Relaxed structures from a DFT study of Cr on Al's site in YAl3N4 (Cm)

They can include metastable forms and reference structures, such as a clean host or a free molecule. Learned potentials proposed many of the starting structures, and made any amorphous part.

A periodic cell (26 Al, 1 Cr, 36 N and 9 Y atoms, charge -3, net moment 4 μB), relaxed in DD-RSH-CAM:
72
Lattice="0 -9.8123 0 9.1326 0 5.0285 -8.6343 -4.9061 5.0669" pbc="T T T"
N 0.129 -8.176 1.276
N 0.155 -4.834 1.273
N 0.138 -1.602 1.298
Al 1.832 -8.205 2.021
Al 1.843 -4.863 2.048
Al 1.833 -1.609 2.033
Al -1.339 -8.161 2.393
Al -1.308 -4.871 2.403
Al -1.306 -1.62 2.434
N -1.197 -6.511 3.332
N -1.214 -9.782 3.432
N -1.177 -3.257 3.428
N 4.626 -8.159 3.486
N 4.659 -4.947 3.462
N 4.667 -1.674 3.48
N 1.315 -8.204 3.845
N 1.319 -4.886 3.903
N 1.295 -1.589 3.876
N -4.512 -13.045 4.02
N -4.588 -9.811 3.984
N -4.572 -6.539 4.028
N 7.111 -3.342 3.962
N 7.011 -9.775 4.199
Al 0.411 -6.568 4.333
Al 0.409 -9.788 4.41
Al -5.472 -11.449 4.49
Al -5.483 -8.171 4.497
Al 6.252 -8.158 4.519
Al -5.439 -4.872 4.518
Al 6.288 -4.946 4.471
Al 0.438 -3.226 4.452
Al 6.288 -1.644 4.509
Y -8.6 -11.416 5.05
Y 3.16 -11.441 5.046
Y -2.679 -9.862 5.066
Y 3.129 -8.128 5.104
Y -2.591 -6.584 5.067
Y 3.189 -4.899 5.1
Y -2.584 -3.329 5.135
N 0.147 -6.79 6.177
N 0.291 -12.852 6.384
N -2.561 -11.474 6.447
N 3.378 -9.808 6.372
N -2.592 -8.237 6.41
N -2.713 -4.984 6.392
N 3.429 -3.237 6.386
N -5.826 -11.439 6.497
N 0.119 -9.813 6.525
N -5.798 -8.163 6.53
N 3.306 -6.509 6.466
N -5.825 -4.9 6.529
N 6.014 -4.905 6.524
N 5.975 -8.134 6.565
N 6.035 -1.644 6.573
Al -0.809 -11.46 7.129
Al 5.073 -9.805 7.137
Al -0.846 -8.187 7.109
Al 5.02 -6.523 7.188
Al 5.1 -3.253 7.169
Cr -0.833 -5.386 7.385
Al -4.071 -11.469 7.527
Al 1.918 -9.818 7.513
Al -4.042 -8.195 7.542
Al 1.916 -3.219 7.472
Al 1.705 -6.511 7.579
Al -4.083 -4.922 7.552
N 2.059 -11.429 8.498
N 2.078 -8.237 8.497
N 2.146 -4.777 8.502
N -1.423 -11.465 9.036
Y 0.481 -4.923 9.941
Y 0.46 -8.084 9.953

A periodic cell (27 Al, 36 N and 9 Y atoms), relaxed in HSE06:
72
Lattice="0 -9.8123 0 9.1326 0 5.0285 -8.6343 -4.9061 5.0669" pbc="T T T"
N 0.152 -8.179 1.296
N 0.152 -4.907 1.297
N 0.152 -1.635 1.296
Al 1.858 -8.177 2.042
Al 1.858 -4.905 2.042
Al 1.858 -1.633 2.042
Al -1.325 -8.179 2.41
Al -1.327 -4.907 2.41
Al -1.325 -1.636 2.41
N -1.208 -9.813 3.401
N 4.714 -8.179 3.391
N -1.208 -6.543 3.4
N 4.716 -4.907 3.386
N -1.208 -3.271 3.4
N 4.714 -1.636 3.391
N -4.621 -9.81 3.929
N 1.296 -8.175 3.914
N -4.623 -6.54 3.929
N 1.297 -4.904 3.914
N -4.623 -3.269 3.929
N 1.296 -1.633 3.914
Al -5.514 -11.446 4.437
Al 0.406 -9.811 4.428
Al -5.514 -8.176 4.437
Al 6.328 -8.175 4.414
Al 0.405 -6.541 4.421
Al -5.515 -4.905 4.436
Al 6.329 -4.905 4.41
Al 0.406 -3.269 4.42
Al 6.328 -1.635 4.414
Y -2.695 -9.813 5.015
Y 3.22 -8.177 5
Y -2.698 -6.541 5.01
Y 3.224 -4.907 4.997
Y -2.698 -3.272 5.01
Y 3.22 -1.637 5
N 3.362 -9.813 6.339
N 3.362 -6.542 6.34
N 3.363 -3.272 6.34
N -2.558 -11.451 6.353
N -2.558 -8.175 6.353
N -2.559 -4.907 6.351
N -5.812 -11.447 6.483
N 0.111 -9.811 6.47
N -5.812 -8.176 6.483
N 6.031 -8.176 6.458
N 0.111 -6.538 6.476
N -5.814 -4.905 6.484
N 6.032 -4.905 6.459
N 0.111 -3.272 6.477
N 6.031 -1.635 6.458
Al -0.853 -11.45 7.098
Al 5.067 -9.812 7.085
Al -0.853 -8.172 7.098
Al 5.068 -6.541 7.085
Al -0.856 -4.906 7.101
Al 5.068 -3.27 7.085
Al -4.036 -11.45 7.468
Al 1.884 -9.813 7.455
Al -4.036 -8.176 7.468
Al 1.883 -6.543 7.453
Al -4.034 -4.907 7.469
Al 1.883 -3.271 7.453
N 2.004 -11.448 8.444
N 2.004 -8.178 8.443
N 2.003 -4.907 8.442
N -1.414 -11.445 8.97
N -1.414 -8.176 8.97
N -1.418 -4.904 8.974
Y 0.514 -11.449 10.054
Y 0.514 -8.177 10.054
Y 0.51 -4.907 10.051

A periodic cell (27 Al, 36 N and 9 Y atoms), relaxed in DD-RSH-CAM:
72
Lattice="0 -9.8123 0 9.1326 0 5.0285 -8.6343 -4.9061 5.0669" pbc="T T T"
N 0.15 -8.178 1.288
N 0.151 -4.907 1.288
N 0.15 -1.637 1.288
Al 1.851 -8.178 2.04
Al 1.854 -4.906 2.041
Al 1.851 -1.633 2.04
Al -1.32 -8.18 2.409
Al -1.321 -4.908 2.405
Al -1.32 -1.635 2.409
N -1.204 -9.813 3.4
N 4.714 -8.179 3.382
N -1.206 -6.543 3.395
N 4.716 -4.907 3.381
N -1.206 -3.272 3.394
N 4.714 -1.636 3.383
N -4.62 -9.81 3.927
N 1.297 -8.175 3.913
N -4.619 -6.541 3.925
N 1.298 -4.904 3.913
N -4.619 -3.268 3.925
N 1.297 -1.634 3.912
Al -5.512 -11.446 4.433
Al 0.409 -9.811 4.418
Al -5.512 -8.176 4.432
Al 6.323 -8.176 4.407
Al 0.406 -6.54 4.415
Al -5.513 -4.905 4.428
Al 6.323 -4.905 4.405
Al 0.407 -3.27 4.414
Al 6.323 -1.634 4.408
Y -2.694 -9.813 5.008
Y 3.221 -8.179 4.995
Y -2.693 -6.545 5.002
Y 3.224 -4.907 4.996
Y -2.693 -3.27 5.003
Y 3.22 -1.636 4.995
N -2.559 -11.451 6.348
N 3.359 -9.814 6.336
N -2.559 -8.176 6.348
N 3.361 -6.543 6.339
N -2.56 -4.908 6.344
N 3.361 -3.272 6.339
N -5.817 -11.448 6.484
N 0.108 -9.812 6.471
N -5.817 -8.176 6.483
N 6.03 -8.178 6.459
N 0.108 -6.539 6.475
N -5.816 -4.905 6.481
N 6.031 -4.905 6.46
N 0.109 -3.273 6.474
N 6.03 -1.633 6.46
Al -0.855 -11.449 7.098
Al 5.061 -9.812 7.082
Al -0.855 -8.175 7.098
Al 5.066 -6.54 7.082
Al -0.859 -4.906 7.099
Al 5.066 -3.271 7.082
Al -4.034 -11.449 7.462
Al 1.888 -9.814 7.455
Al -4.035 -8.178 7.462
Al 1.889 -6.543 7.456
Al -4.031 -4.908 7.462
Al 1.89 -3.271 7.456
N 2.008 -11.449 8.446
N 2.008 -8.178 8.445
N 2.004 -4.906 8.444
N -1.42 -11.446 8.969
N -1.42 -8.175 8.97
N -1.417 -4.904 8.971
Y 0.509 -11.447 10.046
Y 0.509 -8.179 10.045
Y 0.511 -4.908 10.043
